Relaxed structures from a DFT study of CCHCHC(C)CC adsorbed on Ir(211)

They can include metastable forms and reference structures, such as a clean host or a free molecule. Learned potentials proposed many of the starting structures, and made any amorphous part.

A slab (C7H2Ir72), relaxed in rev-vdW-DF2 with the first 36 atoms held:
81
Lattice="10.5678 0 0 -2.1136 10.3543 0 0 0 25" pbc="T T F"
Ir 9.511 0.863 6
Ir 7.397 2.589 6
Ir 5.284 4.314 6
Ir 3.17 6.04 6
Ir 1.057 7.766 6
Ir -1.057 9.492 6
Ir 3.523 0 6.788
Ir 1.409 1.726 6.788
Ir -0.705 3.451 6.788
Ir 7.75 5.177 6.788
Ir 5.636 6.903 6.788
Ir 3.523 8.629 6.788
Ir 5.988 0.863 7.575
Ir 3.875 2.589 7.575
Ir 1.761 4.314 7.575
Ir -0.352 6.04 7.575
Ir 8.102 7.766 7.575
Ir 5.988 9.492 7.575
Ir 0 0 8.363
Ir 8.454 1.726 8.363
Ir 6.341 3.451 8.363
Ir 4.227 5.177 8.363
Ir 2.114 6.903 8.363
Ir 0 8.629 8.363
Ir 2.466 0.863 9.151
Ir 0.352 2.589 9.151
Ir 8.806 4.314 9.151
Ir 6.693 6.04 9.151
Ir 4.579 7.766 9.151
Ir 2.466 9.492 9.151
Ir 7.045 0 9.938
Ir 4.932 1.726 9.938
Ir 2.818 3.451 9.938
Ir 0.705 5.177 9.938
Ir -1.409 6.903 9.938
Ir 7.045 8.629 9.938
Ir 9.507 0.855 10.714
Ir 7.39 2.567 10.706
Ir 5.278 4.287 10.705
Ir 3.155 6.026 10.714
Ir 1.034 7.75 10.706
Ir -1.073 9.476 10.719
Ir 1.392 1.707 11.464
Ir 9.849 3.435 11.469
Ir 7.726 5.153 11.455
Ir 5.627 6.886 11.453
Ir 3.51 8.598 11.481
Ir 1.391 10.337 11.457
Ir 6.008 0.853 12.248
Ir 6.014 9.51 12.246
Ir 3.869 2.601 12.278
Ir 1.766 4.314 12.277
Ir -0.327 6.033 12.283
Ir 8.092 7.772 12.266
Ir 6.362 3.406 13.102
Ir 4.214 5.147 13.103
Ir 2.082 6.933 13.092
Ir -0.005 8.631 13.132
Ir 0.011 0.015 13.159
Ir 8.462 1.717 13.165
Ir 2.467 0.873 13.79
Ir 0.336 2.567 13.783
Ir 8.782 4.288 13.767
Ir 2.415 9.498 13.771
Ir 6.737 5.972 13.878
Ir 4.563 7.768 13.858
Ir 4.916 1.641 14.505
Ir 9.113 6.825 14.509
Ir 2.9 3.4 14.628
Ir 0.599 5.184 14.619
Ir 7.107 8.59 14.578
Ir 4.858 10.32 14.584
C 4.924 5.996 14.791
C 5.337 8.622 15.585
C 1.993 4.896 15.862
C 3.321 4.851 16.059
C 4.33 5.852 16.096
C 5.144 8.054 16.882
C 4.577 6.808 17.12
H 5.421 8.674 17.741
H 4.309 6.541 18.144

A slab (C7H2Ir72), relaxed in rev-vdW-DF2 with the first 36 atoms held:
81
Lattice="10.5678 0 0 -2.1136 10.3543 0 0 0 25" pbc="T T F"
Ir 9.511 0.863 6
Ir 7.397 2.589 6
Ir 5.284 4.314 6
Ir 3.17 6.04 6
Ir 1.057 7.766 6
Ir -1.057 9.492 6
Ir 3.523 0 6.788
Ir 1.409 1.726 6.788
Ir -0.705 3.451 6.788
Ir 7.75 5.177 6.788
Ir 5.636 6.903 6.788
Ir 3.523 8.629 6.788
Ir 5.988 0.863 7.575
Ir 3.875 2.589 7.575
Ir 1.761 4.314 7.575
Ir -0.352 6.04 7.575
Ir 8.102 7.766 7.575
Ir 5.988 9.492 7.575
Ir 0 0 8.363
Ir 8.454 1.726 8.363
Ir 6.341 3.451 8.363
Ir 4.227 5.177 8.363
Ir 2.114 6.903 8.363
Ir 0 8.629 8.363
Ir 2.466 0.863 9.151
Ir 0.352 2.589 9.151
Ir 8.806 4.314 9.151
Ir 6.693 6.04 9.151
Ir 4.579 7.766 9.151
Ir 2.466 9.492 9.151
Ir 7.045 0 9.938
Ir 4.932 1.726 9.938
Ir 2.818 3.451 9.938
Ir 0.705 5.177 9.938
Ir -1.409 6.903 9.938
Ir 7.045 8.629 9.938
Ir 9.511 0.844 10.692
Ir 7.377 2.586 10.676
Ir 5.265 4.3 10.713
Ir 3.164 6.034 10.713
Ir 1.052 7.752 10.71
Ir -1.068 9.466 10.716
Ir 1.388 1.699 11.497
Ir 9.856 3.442 11.464
Ir 7.728 5.152 11.486
Ir 5.617 6.88 11.47
Ir 3.504 8.608 11.469
Ir 1.389 10.328 11.456
Ir 5.965 0.847 12.22
Ir 5.981 9.469 12.218
Ir 3.865 2.594 12.266
Ir 1.772 4.322 12.256
Ir -0.347 6.027 12.255
Ir 8.11 7.774 12.277
Ir 8.436 1.742 12.997
Ir 6.326 3.465 13.137
Ir 4.22 5.174 13.141
Ir 2.119 6.909 13.148
Ir -0.002 8.631 13.147
Ir 10.558 0.018 13.202
Ir 2.515 0.813 13.787
Ir 6.673 6.072 13.807
Ir 4.577 7.741 13.789
Ir 2.447 9.474 13.785
Ir 0.32 2.552 13.893
Ir 8.741 4.345 13.908
Ir 7.083 0.014 14.521
Ir 4.935 1.697 14.543
Ir 9.114 6.846 14.512
Ir 2.822 3.362 14.587
Ir 0.656 5.189 14.585
Ir 7.009 8.616 14.551
C 9.193 0.37 14.834
C 7.003 2.114 14.794
C 8.336 2.649 14.994
C 9.521 1.745 15.425
C 1.081 3.478 15.581
C 10.148 2.007 16.749
C 0.577 2.921 16.827
H 9.738 1.511 17.635
H 1.006 3.245 17.78
